Relaxed point defects in LaHf3N4 (P63/mmc)

Each is one defect in a periodic cell, named by the atoms that it adds and removes. Nearby atoms may have rearranged, and its site needn't be the most stable one. Unless it was free, the lattice is the bulk crystal's, which may come from another functional.

O in place of one N atom (Hf42La14N55O), relaxed in r2SCAN:
112
Lattice="8.1455 -2.8217 0 -1.6291 8.465 0 -4.8873 14.1084 22.4981" pbc="T T T"
Hf 0.001 0.001 0.002
Hf 3.271 -0.018 0.009
Hf 6.53 0.019 0.01
Hf 1.623 2.823 0
Hf 4.87 2.824 0.009
Hf 0.007 5.65 0.001
Hf 3.265 5.637 0.001
N 4.888 -0.941 1.298
N 0.006 1.869 1.299
N 3.258 1.882 1.298
N 6.52 1.883 1.298
N 1.632 4.704 1.294
N 4.899 4.712 1.299
N -0.01 7.53 1.298
Hf 4.89 0.941 2.641
Hf 1.684 0.975 2.592
Hf 6.52 3.7 2.591
Hf 0.005 3.753 2.639
Hf 3.267 3.771 2.638
Hf 1.621 6.587 2.639
Hf 4.834 6.614 2.59
O -1.627 8.465 3.707
N 6.525 -0.013 3.768
N 1.63 2.81 3.768
N 4.897 2.835 3.768
N 3.271 5.649 3.769
N -0.008 5.65 3.768
N 1.615 8.466 3.768
La 6.519 1.88 5.627
La 1.63 4.702 5.623
La 3.258 7.523 5.628
La 1.63 10.347 5.627
La 4.885 4.698 5.656
La 0.005 7.523 5.656
La -1.629 10.349 5.657
N 4.89 2.823 7.486
N 0.001 5.646 7.486
N 3.263 5.642 7.486
N -1.628 8.465 7.487
N 1.629 8.464 7.486
N 4.89 8.463 7.486
N -0.002 11.285 7.486
Hf 3.256 3.76 8.611
Hf -1.628 6.584 8.613
Hf 1.634 6.583 8.612
Hf 4.89 6.584 8.612
Hf 0.002 9.405 8.612
Hf 3.26 9.406 8.614
Hf -1.627 12.232 8.611
N 4.888 4.704 9.962
N 0.002 7.525 9.962
N 3.26 7.525 9.96
N -1.628 10.347 9.962
N 1.63 10.347 9.96
N -3.256 13.169 9.96
N 0.001 13.169 9.96
Hf 3.259 5.645 11.252
Hf -1.626 8.466 11.255
Hf 1.632 8.468 11.252
Hf -3.258 11.287 11.253
Hf 0.004 11.289 11.252
Hf 3.261 11.287 11.252
Hf -1.627 14.11 11.251
N 1.631 6.585 12.54
N 4.89 6.585 12.54
N 0.001 9.408 12.54
N 3.261 9.408 12.541
N -1.626 12.228 12.539
N 1.632 12.23 12.54
N -3.255 15.051 12.54
Hf 3.262 7.527 13.885
Hf -1.626 10.348 13.886
Hf 1.632 10.347 13.884
Hf -3.256 13.17 13.884
Hf 0.003 13.17 13.887
Hf 3.26 13.169 13.885
Hf -1.626 15.991 13.886
N 1.631 8.468 15.015
N -3.255 11.289 15.015
N 0.003 11.291 15.015
N 3.261 11.29 15.015
N -1.626 14.111 15.015
N 1.632 14.111 15.015
N -3.255 16.932 15.014
La 0.003 9.41 16.875
La 3.261 9.41 16.875
La -1.626 12.229 16.875
La 1.633 12.23 16.875
La -3.255 15.051 16.876
La 0.004 15.053 16.875
La -4.884 17.874 16.875
N 0.005 11.291 18.735
N 3.261 11.289 18.734
N -1.625 14.111 18.737
N 1.631 14.112 18.736
N -3.255 16.93 18.735
N 0.002 16.93 18.737
N -4.887 19.755 18.736
Hf -3.255 13.172 19.856
Hf 0.002 13.167 19.861
Hf -4.888 15.992 19.857
Hf -1.629 15.994 19.86
Hf 1.634 15.992 19.861
Hf -3.255 18.813 19.869
Hf 0.004 18.811 19.856
N 1.632 12.232 21.211
N -3.252 15.049 21.212
N 0.003 15.05 21.205
N -4.886 17.872 21.202
N -1.627 17.872 21.202
N 1.63 17.871 21.211
N -3.256 20.695 21.203

One Hf vacancy (Hf41La14N56), relaxed in r2SCAN:
111
Lattice="8.1455 -2.8217 0 -1.6291 8.465 0 -4.8873 14.1084 22.4981" pbc="T T T"
Hf 1.605 2.759 0.008
Hf -0.043 5.696 0.007
Hf 3.325 5.653 0.006
N 4.885 -0.944 1.272
N 3.259 1.883 1.273
N 6.519 1.88 1.273
N -0.006 1.989 1.323
N 4.796 4.643 1.322
N 1.63 4.703 1.276
N 0.096 7.475 1.321
Hf 1.597 0.922 2.577
Hf 4.887 0.941 2.619
Hf 6.517 3.798 2.579
Hf 4.919 6.567 2.577
Hf 3.241 3.744 2.67
Hf -0.008 3.785 2.67
Hf 1.652 6.578 2.669
N -1.629 8.463 3.74
N 6.514 0 3.755
N 1.609 2.808 3.766
N 4.886 2.82 3.756
N 3.28 5.632 3.767
N -0.002 5.666 3.765
N 1.63 8.465 3.754
La 6.513 1.881 5.616
La 1.628 4.701 5.628
La 4.893 4.7 5.599
La -0.001 7.53 5.6
La 3.263 7.524 5.617
La -1.634 10.34 5.598
La 1.626 10.338 5.616
N 4.885 2.822 7.48
N -0.002 5.644 7.482
N 3.259 5.641 7.482
N -1.63 8.464 7.48
N 1.628 8.464 7.48
N 4.888 8.465 7.48
N -0.001 11.285 7.483
Hf 3.26 3.762 8.609
Hf -1.628 6.585 8.609
Hf 1.628 6.586 8.609
Hf 4.887 6.585 8.609
Hf -0.002 9.405 8.608
Hf 3.258 9.405 8.609
Hf -1.63 12.226 8.608
N 4.888 4.702 9.957
N 0.001 7.524 9.958
N 3.258 7.524 9.958
N -1.628 10.346 9.959
N 1.629 10.347 9.959
N -3.259 13.166 9.957
N -0.001 13.167 9.958
Hf 3.259 5.643 11.249
Hf -1.631 8.464 11.248
Hf 1.63 8.464 11.248
Hf -3.258 11.287 11.249
Hf -1.63 14.109 11.249
Hf -0.001 11.288 11.25
Hf 3.26 11.288 11.25
N 1.63 6.585 12.54
N 4.888 6.585 12.541
N 0 9.404 12.539
N 3.257 9.406 12.54
N -1.629 12.228 12.54
N 1.629 12.228 12.54
N -3.258 15.05 12.541
Hf 3.259 7.526 13.89
Hf -1.629 10.347 13.889
Hf 1.631 10.347 13.89
Hf -3.258 13.167 13.889
Hf 0.001 13.166 13.889
Hf 3.257 13.167 13.889
Hf -1.631 15.99 13.889
N 1.631 8.467 15.015
N -3.259 11.286 15.018
N 0.001 11.288 15.018
N 3.259 11.287 15.018
N -1.63 14.11 15.016
N 1.631 14.108 15.016
N -3.256 16.929 15.018
La 0.003 9.414 16.882
La 3.263 9.412 16.9
La -1.634 12.227 16.881
La 1.63 12.221 16.898
La -3.264 15.052 16.899
La 0.001 15.051 16.87
La -4.883 17.87 16.882
N -0.001 11.287 18.744
N -1.651 14.12 18.731
N 1.631 14.085 18.733
N -3.257 16.932 18.742
N 0.02 16.944 18.733
N -4.885 19.752 18.743
N 3.258 11.289 18.758
Hf -0.023 13.174 19.829
Hf -1.612 16.007 19.829
Hf 1.637 15.967 19.829
Hf -3.29 13.185 19.921
Hf -4.887 15.953 19.919
Hf -3.257 18.811 19.879
Hf 0.032 18.83 19.921
N 1.533 12.276 21.177
N 0 15.048 21.222
N -3.167 15.109 21.177
N 1.635 17.762 21.175
N -4.89 17.872 21.225
N -1.63 17.869 21.225
N -3.255 20.696 21.226
Hf -1.696 14.098 22.492
Hf 1.672 14.056 22.492
Hf 0.024 16.993 22.491
